Relaxed structures: P63mc CdSe(10-10) on P2/c YTaO4(11-1)

3 cells of CdSe(10-10) on 2 of YTaO4(11-1), with [0001] along [101]; the film is strained by +3.0% and −2.0% in the plane and −0.8% along its normal. The learned potential PET-MAD placed the film on the substrate, for up to three pairs of terminations. DFT then relaxed up to 6 Å on each side of the interface, with the rest of the substrate held and the rest of the film rigid, and the same atoms of each slab alone.

The interface (36 Cd, 96 O, 36 Se, 24 Ta and 24 Y atoms), relaxed in r2SCAN+rVV10:
216
Lattice="6.9254 0 0 -0.2769 13.3486 0 0 0 53.76" pbc="T T F"
O 0.917 4.754 6.914
O 4.241 11.428 6.914
O 6.844 0.859 7.214
O 3.243 7.534 7.214
O 4.752 5.138 7.324
O 1.151 11.813 7.324
O 2.736 1.313 7.648
O 6.06 7.988 7.648
O 5.102 2.734 8.033
Ta 6.516 4.101 8.04
O 1.501 9.408 8.033
Ta 2.915 10.776 8.04
Y 4.832 0.474 8.053
Y 2.997 3.63 8.116
Y 1.231 7.148 8.053
Y 6.321 10.304 8.116
Ta 1.298 0.176 8.17
Ta 4.623 6.851 8.17
O 0.909 3.153 8.999
O 4.233 9.827 8.999
O 2.851 5.718 9.137
O 6.468 5.687 9.091
O 2.866 12.362 9.091
O 6.176 12.393 9.137
O 1.205 0.606 10.132
O 4.529 7.28 10.132
O 4.782 0.8 10.311
O 3.305 3.152 10.335
O 1.18 7.474 10.311
O 6.63 9.826 10.335
O 6.009 3.631 10.985
Ta 2.84 6.231 11.04
O 2.408 10.305 10.985
Ta 6.164 12.905 11.04
Y 1.192 2.704 11.176
Y 4.516 9.378 11.176
Y 6.298 5.941 11.312
Y 2.696 12.616 11.312
Ta 4.661 2.43 11.408
Ta 1.06 9.104 11.408
O 1.479 5.032 11.473
O 4.803 11.707 11.473
O 6.339 1.227 12.141
O 4.21 5.479 12.078
O 2.738 7.902 12.141
O 0.609 12.154 12.078
O 2.941 1.342 12.302
O 6.265 8.016 12.302
O 4.538 2.903 13.327
O 0.937 9.578 13.327
O 1.14 3.018 13.488
O 4.465 9.692 13.488
O 6.593 5.44 13.551
O 2.992 12.115 13.551
Ta 2.839 1.825 14.219
O 2.41 5.884 14.172
Ta 6.164 8.499 14.219
O 5.734 12.558 14.172
Y 4.501 4.989 14.342
Y 0.9 11.663 14.342
Y 6.302 1.51 14.443
Y 2.701 8.185 14.443
O 1.468 0.616 14.613
Ta 1.039 4.674 14.567
O 4.793 7.29 14.613
Ta 4.363 11.349 14.567
O 4.21 1.059 15.234
O 0.609 7.733 15.234
O 2.738 3.481 15.298
O 6.062 10.155 15.298
O 6.265 3.596 15.458
O 2.664 10.27 15.458
O 0.937 5.157 16.484
O 4.261 11.832 16.484
O 4.465 5.272 16.645
O 0.864 11.946 16.645
O 6.593 1.02 16.708
O 2.992 7.694 16.708
O 2.41 1.463 17.329
O 5.734 8.137 17.329
Ta 6.164 4.079 17.375
Ta 2.562 10.753 17.375
Y 4.501 0.569 17.499
Y 0.9 7.243 17.499
Y 2.701 3.764 17.6
Y 6.025 10.439 17.6
Ta 1.039 0.254 17.724
Ta 4.363 6.928 17.724
O 4.793 2.87 17.77
O 1.192 9.544 17.77
O 0.609 3.313 18.391
O 3.933 9.987 18.391
O 6.062 5.735 18.454
O 2.461 12.409 18.454
O 2.664 5.85 18.615
O 5.988 12.524 18.615
O 0.937 0.737 19.64
O 4.261 7.411 19.64
O 4.457 0.848 19.811
O 0.876 7.532 19.787
O 3.005 3.294 19.866
O 6.332 9.986 19.868
O 2.157 10.405 20.427
O 5.725 3.724 20.503
Ta 2.556 6.317 20.529
Ta 5.87 13.028 20.547
Y 4.253 9.48 20.595
Y 0.9 2.828 20.657
Y 6.04 6.043 20.764
Y 2.389 12.718 20.769
Ta 4.358 2.513 20.896
O 1.195 5.12 20.918
Ta 0.798 9.211 20.875
O 4.525 11.832 21.096
O 6.041 1.312 21.648
O 3.93 5.599 21.6
O 2.427 7.948 21.606
O 0.285 12.271 21.595
O 2.647 1.484 21.765
O 6.024 8.138 21.758
O 4.272 3.007 22.814
O 0.808 9.719 22.759
O 4.026 9.678 22.776
O 0.811 3.17 22.923
O 6.378 5.667 23.002
O 2.613 12.242 22.953
Ta 2.524 1.998 23.696
Ta 5.928 8.558 23.684
Ta 4.067 11.345 23.742
Y 4.244 5.112 23.819
Y 2.427 8.289 23.848
O 2.131 6.043 23.863
Y 0.551 11.818 23.851
O 5.377 12.757 23.921
Y 5.97 1.695 24.018
O 1.151 0.76 24.061
Ta 0.675 4.731 24.097
O 4.512 7.439 24.301
O 5.781 10.312 24.384
O 2.412 3.65 24.718
O 0.4 8 24.695
O 3.834 1.314 24.841
O 6.03 3.897 24.871
O 2.979 10.62 25.061
Se 0.461 5.869 26.796
Se 0.385 1.527 26.916
Cd 3.002 1.554 26.969
Se 0.34 10.621 26.959
Cd 2.883 10.539 27.319
Cd 2.886 5.991 27.572
Cd 6.687 8.243 27.89
Se 4.021 3.744 28.097
Cd 6.691 3.723 28.14
Se 3.996 8.264 28.082
Se 3.847 12.804 28.144
Cd 6.5 12.717 28.279
Se 0.462 8.232 30.522
Cd 3.232 3.771 30.64
Cd 3.114 8.246 30.636
Cd 3.061 12.694 30.643
Se 0.584 3.802 30.655
Se 0.429 12.703 30.745
Se 4.097 1.579 31.815
Cd 6.748 1.558 31.824
Se 4.005 6.029 31.815
Cd 6.656 6.008 31.824
Se 3.912 10.478 31.815
Cd 6.563 10.457 31.824
Se 0.635 1.574 34.341
Cd 3.285 1.564 34.334
Se 0.543 6.024 34.341
Cd 3.193 6.013 34.334
Se 0.451 10.473 34.341
Cd 3.101 10.463 34.334
Se 4.051 3.804 35.535
Cd 6.702 3.783 35.543
Cd 6.609 8.233 35.543
Se 3.959 8.253 35.535
Se 3.866 12.703 35.535
Cd 6.517 12.682 35.543
Se 0.589 3.799 38.06
Cd 3.239 3.789 38.053
Se 0.497 8.249 38.06
Cd 3.147 8.238 38.053
Se 0.405 12.698 38.06
Cd 3.055 12.688 38.053
Se 4.097 1.579 39.254
Cd 6.748 1.558 39.262
Se 4.005 6.029 39.254
Cd 6.656 6.008 39.262
Se 3.912 10.478 39.254
Cd 6.563 10.457 39.262
Se 0.635 1.574 41.78
Cd 3.285 1.564 41.772
Se 0.543 6.024 41.78
Cd 3.193 6.013 41.772
Se 0.451 10.473 41.78
Cd 3.101 10.463 41.772
Cd 6.665 3.782 42.928
Cd 6.572 8.232 42.928
Cd 6.48 12.681 42.928
Se 4.016 3.803 42.99
Se 3.924 8.253 42.99
Se 3.832 12.702 42.99
Se 0.535 3.801 45.464
Se 0.442 8.25 45.464
Se 0.35 12.7 45.464
Cd 3.247 3.768 45.56
Cd 3.155 8.218 45.56
Cd 3.062 12.667 45.56
Cd 6.259 1.551 46.057
Cd 6.167 6.001 46.057
Cd 6.074 10.45 46.057
Se 3.864 1.556 46.861
Se 3.772 6.006 46.861
Se 3.679 10.456 46.861

The strained slab of P63mc CdSe(10-10) alone (36 Cd and 36 Se atoms), relaxed in r2SCAN+rVV10:
72
Lattice="6.9254 0 0 -0.2769 13.3486 0 0 0 33.6" pbc="T T F"
Se 0.409 1.556 6.739
Se 0.317 6.005 6.739
Se 0.225 10.455 6.738
Cd 2.802 1.552 7.542
Cd 2.71 6.003 7.542
Cd 2.618 10.451 7.542
Cd 6.711 3.767 8.035
Cd 6.62 8.216 8.034
Cd 6.527 12.666 8.035
Se 3.997 3.802 8.133
Se 3.907 8.251 8.133
Se 3.814 12.7 8.133
Se 0.553 3.797 10.609
Se 0.461 8.246 10.609
Se 0.369 12.696 10.61
Cd 3.201 3.785 10.669
Cd 3.109 8.234 10.669
Cd 3.017 12.684 10.669
Se 4.098 1.577 11.817
Cd 6.749 1.556 11.825
Se 4.005 6.026 11.817
Cd 6.656 6.005 11.825
Se 3.913 10.476 11.817
Cd 6.564 10.455 11.825
Se 0.636 1.572 14.343
Cd 3.286 1.562 14.335
Se 0.544 6.021 14.343
Cd 3.194 6.011 14.335
Se 0.451 10.471 14.343
Cd 3.101 10.461 14.335
Se 4.051 3.801 15.536
Cd 6.702 3.781 15.545
Cd 6.61 8.23 15.545
Se 3.959 8.251 15.536
Se 3.867 12.7 15.536
Cd 6.518 12.68 15.545
Se 0.59 3.797 18.062
Cd 3.24 3.786 18.054
Se 0.497 8.246 18.062
Cd 3.147 8.236 18.054
Se 0.405 12.696 18.062
Cd 3.055 12.685 18.054
Se 4.098 1.577 19.255
Cd 6.749 1.556 19.264
Se 4.005 6.026 19.255
Cd 6.656 6.005 19.264
Se 3.913 10.476 19.255
Cd 6.564 10.455 19.264
Se 0.636 1.572 21.781
Cd 3.286 1.562 21.773
Se 0.544 6.021 21.781
Cd 3.194 6.011 21.773
Se 0.451 10.471 21.781
Cd 3.101 10.461 21.773
Cd 6.665 3.78 22.929
Cd 6.573 8.229 22.929
Cd 6.481 12.679 22.929
Se 4.017 3.801 22.991
Se 3.924 8.25 22.991
Se 3.832 12.7 22.991
Se 0.535 3.798 25.465
Se 0.443 8.248 25.465
Se 0.35 12.697 25.465
Cd 3.248 3.766 25.562
Cd 3.155 8.215 25.562
Cd 3.063 12.665 25.562
Cd 6.259 1.549 26.059
Cd 6.167 5.998 26.059
Cd 6.075 10.448 26.059
Se 3.864 1.554 26.862
Se 3.772 6.003 26.862
Se 3.68 10.453 26.862
